Relaxed structures: I4/mcm Ta2Ni(101) on R-3m MgCN2(01-12)

4 cells of Ta2Ni(101) on 6 of MgCN2(01-12), with [1-1-1] along [01-1-1]; the film is strained by +2.0% and +0.0% in the plane and −0.6% along its normal. The learned potential PET-MAD placed the film on the substrate, for up to three pairs of terminations. DFT then relaxed up to 6 Å on each side of the interface, with the rest of the substrate held and the rest of the film rigid, and the same atoms of each slab alone.

The strained slab of I4/mcm Ta2Ni(101) alone (28 Ni and 56 Ta atoms), relaxed in r2SCAN+rVV10:
84
Lattice="0 5.0642 0 -19.4571 0 0 0 0 25.6" pbc="T T F"
Ni -9.267 0.444 6.58
Ni -4.402 1.71 6.58
Ni -18.995 2.976 6.58
Ni -14.131 4.242 6.58
Ta -0.239 0.516 7.101
Ta -14.832 1.782 7.101
Ta -9.968 3.048 7.101
Ta -5.104 4.314 7.101
Ta -2.779 0.58 8.119
Ta -17.372 1.846 8.119
Ta -12.508 3.112 8.119
Ta -7.644 4.378 8.119
Ni -13.125 0.55 8.338
Ni -8.261 1.816 8.338
Ni -3.397 3.082 8.338
Ni -17.989 4.348 8.338
Ta -10.603 0.461 8.64
Ta -5.739 1.728 8.639
Ta -0.875 2.993 8.64
Ta -15.467 4.26 8.64
Ta -0.265 0.536 9.917
Ta -14.857 1.802 9.917
Ta -9.993 3.068 9.917
Ta -5.129 4.334 9.917
Ni -17.119 0.479 10.257
Ni -12.255 1.745 10.257
Ni -7.391 3.011 10.257
Ni -2.526 4.277 10.257
Ta -8.087 0.501 10.631
Ta -3.223 1.767 10.631
Ta -17.816 3.033 10.631
Ta -12.952 4.299 10.631
Ta -10.602 0.435 11.781
Ta -5.738 1.702 11.781
Ta -0.874 2.968 11.781
Ta -15.467 4.234 11.781
Ni -1.587 0.416 12.146
Ni -16.18 1.682 12.146
Ni -11.316 2.948 12.146
Ni -6.452 4.215 12.146
Ta -18.442 0.348 12.498
Ta -13.577 1.614 12.498
Ta -8.713 2.88 12.498
Ta -3.849 4.146 12.498
Ta -8.132 0.424 13.69
Ta -3.268 1.69 13.69
Ta -17.861 2.956 13.69
Ta -12.996 4.222 13.69
Ni -5.522 0.364 14.027
Ni -0.658 1.631 14.027
Ni -15.251 2.897 14.027
Ni -10.386 4.163 14.027
Ta -15.969 0.352 14.366
Ta -11.105 1.618 14.366
Ta -6.24 2.884 14.366
Ta -1.376 4.15 14.366
Ta -18.471 0.303 15.547
Ta -13.607 1.569 15.547
Ta -8.743 2.835 15.547
Ta -3.878 4.101 15.547
Ni -9.461 0.303 15.929
Ni -4.597 1.569 15.929
Ni -19.19 2.835 15.929
Ni -14.326 4.101 15.929
Ta -6.833 0.219 16.225
Ta -1.969 1.485 16.225
Ta -16.562 2.752 16.225
Ta -11.697 4.018 16.225
Ta -15.933 0.321 17.536
Ta -11.069 1.587 17.536
Ta -6.205 2.853 17.536
Ta -1.34 4.119 17.536
Ni -13.376 0.252 17.804
Ni -8.511 1.518 17.804
Ni -3.647 2.784 17.804
Ni -18.24 4.05 17.804
Ta -4.309 0.16 18.041
Ta -18.902 1.426 18.041
Ta -14.038 2.693 18.041
Ta -9.174 3.958 18.041
Ta -6.856 0.247 18.985
Ta -1.992 1.513 18.985
Ta -16.585 2.779 18.985
Ta -11.721 4.045 18.985
